Relaxed structures from a DFT study of Ti(CH3CH(CH2)O) adsorbed on Si/Ti-terminated C54-TiSi2(131) (axes a < b < c)

They can include metastable forms and reference structures, such as a clean host or a free molecule. Learned potentials proposed many of the starting structures, and made any amorphous part.

A slab (C3H6OSi48Ti25, net moment 0.5 μB), relaxed in rev-vdW-DF2 with the first 36 atoms held:
83
Lattice="11.2998 0 0 -0.3276 9.7828 0 0 0 25" pbc="T T F"
Ti 2.534 0.134 6.02
Si -0.004 1.211 6
Si 8.731 2.317 6.04
Ti 6.192 3.394 6.02
Si 3.653 4.472 6
Si 1.088 5.578 6.04
Ti 9.849 6.655 6.02
Si 7.311 7.733 6
Si 4.746 8.839 6.04
Si 6.667 0.95 6.575
Si 4.103 2.057 6.615
Ti 1.564 3.134 6.596
Si 10.325 4.211 6.575
Si 7.76 5.317 6.615
Ti 5.221 6.395 6.596
Si 2.682 7.472 6.575
Si 0.117 8.578 6.615
Ti 8.879 9.656 6.596
Si 4.083 0.167 8.302
Si 1.518 1.274 8.342
Ti 10.279 2.351 8.322
Si 7.74 3.428 8.302
Si 5.175 4.535 8.342
Ti 2.636 5.612 8.322
Si 0.098 6.689 8.302
Si 8.832 7.796 8.342
Ti 6.294 8.873 8.322
Si 8.189 1.013 8.918
Ti 5.651 2.09 8.898
Si 3.112 3.168 8.878
Si 0.547 4.274 8.918
Ti 9.308 5.351 8.898
Si 6.769 6.428 8.878
Si 4.204 7.535 8.918
Ti 1.666 8.612 8.898
Si 10.427 9.69 8.878
Si 0.52 2.374 10.608
Si 9.278 3.496 10.639
Si 4.161 5.658 10.617
Si 7.828 8.911 10.629
Si 5.593 0.266 10.689
Ti 3.043 1.329 10.683
Ti 6.702 4.604 10.699
Si 1.603 6.779 10.684
Ti 10.362 7.846 10.672
Ti 9.729 1.037 11.222
Si 7.23 2.161 11.182
Ti 2.086 4.296 11.196
Si 10.879 5.397 11.191
Ti 5.742 7.567 11.225
Si 3.237 8.664 11.174
Si 4.606 3.266 11.276
Si 8.276 6.518 11.301
Si 0.619 9.777 11.284
Ti 7.129 0.315 12.89
Ti 10.804 3.503 12.858
Si 8.368 4.505 12.866
Ti 3.128 6.793 12.889
Si 0.683 7.78 12.887
Si 4.669 1.304 12.95
Si 1.97 2.467 12.974
Si 5.605 5.749 13.045
Si 9.289 8.979 12.995
Ti 6.222 3.302 13.45
Ti 2.207 9.778 13.447
Si 11.263 1.028 13.494
Si 3.601 4.308 13.482
Si 1.12 5.314 13.504
Si 4.693 8.671 13.486
Si 8.771 2.11 13.575
Ti 9.848 6.475 13.622
Si 7.195 7.693 13.568
Ti 7.487 5.638 15.018
O 9.343 6.157 15.449
H 10.043 3.711 16.488
H -0.006 4.955 16.762
C 9.253 5.683 16.891
C 10.299 4.606 17.077
C 7.816 5.254 17.087
H 7.709 4.199 17.374
H 9.505 6.593 17.457
H 7.241 5.906 17.759
H 10.339 4.322 18.139

A slab (C3H6OSi48Ti25, net moment 0.9 μB), relaxed in rev-vdW-DF2 with the first 36 atoms held:
83
Lattice="11.2998 0 0 -0.3276 9.7828 0 0 0 25" pbc="T T F"
Ti 2.534 0.134 6.02
Si -0.004 1.211 6
Si 8.731 2.317 6.04
Ti 6.192 3.394 6.02
Si 3.653 4.472 6
Si 1.088 5.578 6.04
Ti 9.849 6.655 6.02
Si 7.311 7.733 6
Si 4.746 8.839 6.04
Si 6.667 0.95 6.575
Si 4.103 2.057 6.615
Ti 1.564 3.134 6.596
Si 10.325 4.211 6.575
Si 7.76 5.317 6.615
Ti 5.221 6.395 6.596
Si 2.682 7.472 6.575
Si 0.117 8.578 6.615
Ti 8.879 9.656 6.596
Si 4.083 0.167 8.302
Si 1.518 1.274 8.342
Ti 10.279 2.351 8.322
Si 7.74 3.428 8.302
Si 5.175 4.535 8.342
Ti 2.636 5.612 8.322
Si 0.098 6.689 8.302
Si 8.832 7.796 8.342
Ti 6.294 8.873 8.322
Si 8.189 1.013 8.918
Ti 5.651 2.09 8.898
Si 3.112 3.168 8.878
Si 0.547 4.274 8.918
Ti 9.308 5.351 8.898
Si 6.769 6.428 8.878
Si 4.204 7.535 8.918
Ti 1.666 8.612 8.898
Si 10.427 9.69 8.878
Ti 3.056 1.314 10.644
Si 0.53 2.393 10.612
Si 9.287 3.491 10.638
Si 4.157 5.645 10.599
Si 7.827 8.906 10.621
Si 5.593 0.259 10.673
Ti 6.695 4.596 10.697
Si 1.583 6.78 10.684
Ti 10.354 7.846 10.671
Ti 9.729 1.039 11.206
Si 7.241 2.145 11.183
Si 10.866 5.397 11.192
Ti 5.74 7.57 11.234
Si 3.228 8.669 11.166
Si 0.952 0.002 11.253
Si 4.61 3.236 11.297
Ti 2.077 4.319 11.331
Si 8.27 6.512 11.281
Ti 7.129 0.273 12.875
Si 4.652 1.316 12.948
Si 2.028 2.381 12.909
Ti 10.817 3.505 12.905
Si 8.389 4.483 12.876
Ti 3.124 6.826 12.851
Si 0.65 7.833 12.924
Si 5.595 5.761 13.006
Si 9.295 8.999 12.978
Ti 2.222 9.766 13.442
Si 11.26 1.022 13.479
Si 8.777 2.065 13.546
Ti 6.235 3.274 13.512
Si 0.96 5.482 13.523
Ti 9.798 6.504 13.485
Si 4.712 8.658 13.478
Si 3.65 4.356 13.584
Si 7.334 7.698 13.735
Ti 7.317 5.429 14.905
O 6.217 3.87 15.466
C 3.754 4.004 15.505
H 3.646 2.917 15.662
H 2.914 4.503 16.016
H 5.145 5.569 16.022
C 5.067 4.45 16.142
C 5.162 4.108 17.623
H 5.106 3.018 17.755
H 6.114 4.459 18.05
H 4.337 4.576 18.178

A slab (C3H6OSi48Ti25, net moment 0.6 μB), relaxed in rev-vdW-DF2 with the first 36 atoms held:
83
Lattice="11.2998 0 0 -0.3276 9.7828 0 0 0 25" pbc="T T F"
Ti 2.534 0.134 6.02
Si -0.004 1.211 6
Si 8.731 2.317 6.04
Ti 6.192 3.394 6.02
Si 3.653 4.472 6
Si 1.088 5.578 6.04
Ti 9.849 6.655 6.02
Si 7.311 7.733 6
Si 4.746 8.839 6.04
Si 6.667 0.95 6.575
Si 4.103 2.057 6.615
Ti 1.564 3.134 6.596
Si 10.325 4.211 6.575
Si 7.76 5.317 6.615
Ti 5.221 6.395 6.596
Si 2.682 7.472 6.575
Si 0.117 8.578 6.615
Ti 8.879 9.656 6.596
Si 4.083 0.167 8.302
Si 1.518 1.274 8.342
Ti 10.279 2.351 8.322
Si 7.74 3.428 8.302
Si 5.175 4.535 8.342
Ti 2.636 5.612 8.322
Si 0.098 6.689 8.302
Si 8.832 7.796 8.342
Ti 6.294 8.873 8.322
Si 8.189 1.013 8.918
Ti 5.651 2.09 8.898
Si 3.112 3.168 8.878
Si 0.547 4.274 8.918
Ti 9.308 5.351 8.898
Si 6.769 6.428 8.878
Si 4.204 7.535 8.918
Ti 1.666 8.612 8.898
Si 10.427 9.69 8.878
Si 0.513 2.385 10.622
Ti 6.712 4.577 10.65
Si 4.191 5.655 10.613
Si 1.645 6.755 10.642
Si 7.811 8.909 10.595
Si 5.566 0.258 10.68
Ti 3.038 1.326 10.676
Si 9.252 3.518 10.673
Ti 10.353 7.862 10.709
Ti 9.726 1.048 11.226
Si 7.21 2.145 11.165
Ti 2.091 4.3 11.202
Si 10.903 5.403 11.176
Si 3.224 8.66 11.193
Si 4.611 3.263 11.257
Si 8.271 6.495 11.265
Ti 5.734 7.582 11.33
Si 0.629 9.776 11.29
Ti 7.106 0.298 12.847
Si 4.633 1.315 12.938
Ti 10.783 3.533 12.875
Si 8.309 4.579 12.93
Si 5.698 5.652 12.927
Ti 3.175 6.763 12.899
Si 0.754 7.745 12.912
Si 1.975 2.481 12.981
Si 9.212 9.021 12.999
Ti 6.21 3.243 13.445
Si 8.701 2.124 13.475
Si 3.622 4.284 13.481
Si 1.139 5.32 13.536
Ti 9.895 6.535 13.485
Si 4.605 8.742 13.515
Ti 2.157 9.772 13.478
Si 7.309 7.584 13.596
Si 0.014 1.169 13.733
Ti 10.859 8.669 14.898
O 9.806 7.109 15.458
C 7.36 7.536 15.55
H 6.427 7.095 15.937
H 7.39 8.588 15.889
H 8.404 5.693 15.971
C 8.554 6.775 16.138
C 8.745 7.036 17.625
H 8.904 8.112 17.806
H 9.61 6.478 18.01
H 7.85 6.727 18.184

A slab (C3H6OSi48Ti25), relaxed in rev-vdW-DF2 with the first 36 atoms held:
83
Lattice="11.2998 0 0 -0.3276 9.7828 0 0 0 25" pbc="T T F"
Ti 2.534 0.134 6.02
Si -0.004 1.211 6
Si 8.731 2.317 6.04
Ti 6.192 3.394 6.02
Si 3.653 4.472 6
Si 1.088 5.578 6.04
Ti 9.849 6.655 6.02
Si 7.311 7.733 6
Si 4.746 8.839 6.04
Si 6.667 0.95 6.575
Si 4.103 2.057 6.615
Ti 1.564 3.134 6.596
Si 10.325 4.211 6.575
Si 7.76 5.317 6.615
Ti 5.221 6.395 6.596
Si 2.682 7.472 6.575
Si 0.117 8.578 6.615
Ti 8.879 9.656 6.596
Si 4.083 0.167 8.302
Si 1.518 1.274 8.342
Ti 10.279 2.351 8.322
Si 7.74 3.428 8.302
Si 5.175 4.535 8.342
Ti 2.636 5.612 8.322
Si 0.098 6.689 8.302
Si 8.832 7.796 8.342
Ti 6.294 8.873 8.322
Si 8.189 1.013 8.918
Ti 5.651 2.09 8.898
Si 3.112 3.168 8.878
Si 0.547 4.274 8.918
Ti 9.308 5.351 8.898
Si 6.769 6.428 8.878
Si 4.204 7.535 8.918
Ti 1.666 8.612 8.898
Si 10.427 9.69 8.878
Si 0.523 2.373 10.606
Si 9.28 3.498 10.642
Si 4.157 5.663 10.618
Si 7.83 8.906 10.618
Si 5.598 0.264 10.688
Ti 3.048 1.331 10.673
Ti 6.697 4.606 10.695
Si 1.602 6.784 10.684
Ti 10.36 7.848 10.684
Ti 9.733 1.031 11.205
Si 7.236 2.17 11.22
Ti 2.074 4.304 11.194
Si 10.879 5.395 11.169
Ti 5.751 7.568 11.23
Si 3.24 8.671 11.171
Si 4.604 3.272 11.285
Si 8.27 6.515 11.301
Si 0.63 9.777 11.279
Ti 7.137 0.273 12.886
Si 4.68 1.295 12.9
Ti 10.809 3.513 12.869
Si 8.397 4.464 12.914
Ti 3.131 6.817 12.886
Si 0.689 7.808 12.93
Si 1.987 2.461 12.951
Si 5.574 5.769 13.033
Si 9.294 8.984 12.987
Ti 9.855 6.487 13.432
Ti 2.554 0.003 13.451
Si -0.035 1.03 13.484
Si 3.546 4.349 13.454
Si 1.09 5.374 13.516
Si 4.725 8.657 13.495
Si 8.799 2.054 13.552
Ti 6.19 3.32 13.576
Si 7.297 7.653 13.658
Ti 7.417 5.437 15.015
H 6.158 2.526 15.584
C 6.337 3.612 15.8
H 5.391 4.018 16.205
H 8.226 2.951 16.643
O 8.092 5.024 16.658
C 7.459 3.721 16.849
C 6.975 3.615 18.285
H 6.524 2.627 18.459
H 6.22 4.388 18.491
H 7.816 3.751 18.98

A slab (C3H6OSi48Ti25, net moment 1.3 μB), relaxed in rev-vdW-DF2 with the first 36 atoms held:
83
Lattice="11.2998 0 0 -0.3276 9.7828 0 0 0 25" pbc="T T F"
Ti 2.534 0.134 6.02
Si -0.004 1.211 6
Si 8.731 2.317 6.04
Ti 6.192 3.394 6.02
Si 3.653 4.472 6
Si 1.088 5.578 6.04
Ti 9.849 6.655 6.02
Si 7.311 7.733 6
Si 4.746 8.839 6.04
Si 6.667 0.95 6.575
Si 4.103 2.057 6.615
Ti 1.564 3.134 6.596
Si 10.325 4.211 6.575
Si 7.76 5.317 6.615
Ti 5.221 6.395 6.596
Si 2.682 7.472 6.575
Si 0.117 8.578 6.615
Ti 8.879 9.656 6.596
Si 4.083 0.167 8.302
Si 1.518 1.274 8.342
Ti 10.279 2.351 8.322
Si 7.74 3.428 8.302
Si 5.175 4.535 8.342
Ti 2.636 5.612 8.322
Si 0.098 6.689 8.302
Si 8.832 7.796 8.342
Ti 6.294 8.873 8.322
Si 8.189 1.013 8.918
Ti 5.651 2.09 8.898
Si 3.112 3.168 8.878
Si 0.547 4.274 8.918
Ti 9.308 5.351 8.898
Si 6.769 6.428 8.878
Si 4.204 7.535 8.918
Ti 1.666 8.612 8.898
Si 10.427 9.69 8.878
Si 0.504 2.404 10.632
Si 4.19 5.634 10.61
Si 1.639 6.742 10.609
Si 7.816 8.908 10.615
Si 5.59 0.262 10.7
Ti 3.046 1.329 10.68
Si 9.253 3.522 10.69
Ti 6.716 4.581 10.663
Ti 10.355 7.852 10.664
Si 0.932 0.011 11.235
Ti 9.72 1.045 11.242
Si 7.224 2.138 11.184
Ti 2.086 4.311 11.231
Si 10.883 5.416 11.194
Si 3.205 8.659 11.174
Si 4.617 3.26 11.27
Si 8.259 6.529 11.302
Ti 5.718 7.567 11.286
Si 0.711 7.769 12.749
Ti 7.137 0.261 12.889
Ti 10.784 3.555 12.906
Si 8.334 4.56 12.944
Si 5.681 5.664 12.931
Ti 3.168 6.754 12.85
Si 4.645 1.284 12.971
Si 1.958 2.495 12.99
Si 9.322 9.015 13.058
Ti 2.468 0.018 13.46
Si 8.689 2.139 13.5
Ti 6.205 3.235 13.452
Si 3.653 4.269 13.475
Ti 9.884 6.574 13.485
Si 7.338 7.573 13.492
Si 4.692 8.688 13.514
Si 11.247 1.121 13.61
Si 1.091 5.405 13.58
H 3.422 6.778 14.893
Ti 0.057 8.774 14.931
C 4.005 7.731 15.103
O 1.979 9.12 15.355
H 4.873 7.338 15.662
H 4.576 0.6 16.035
C 3.113 8.542 16.059
H 2.697 7.844 16.813
C 3.862 9.659 16.769
H 4.712 9.247 17.333
H 3.524 0.405 17.466
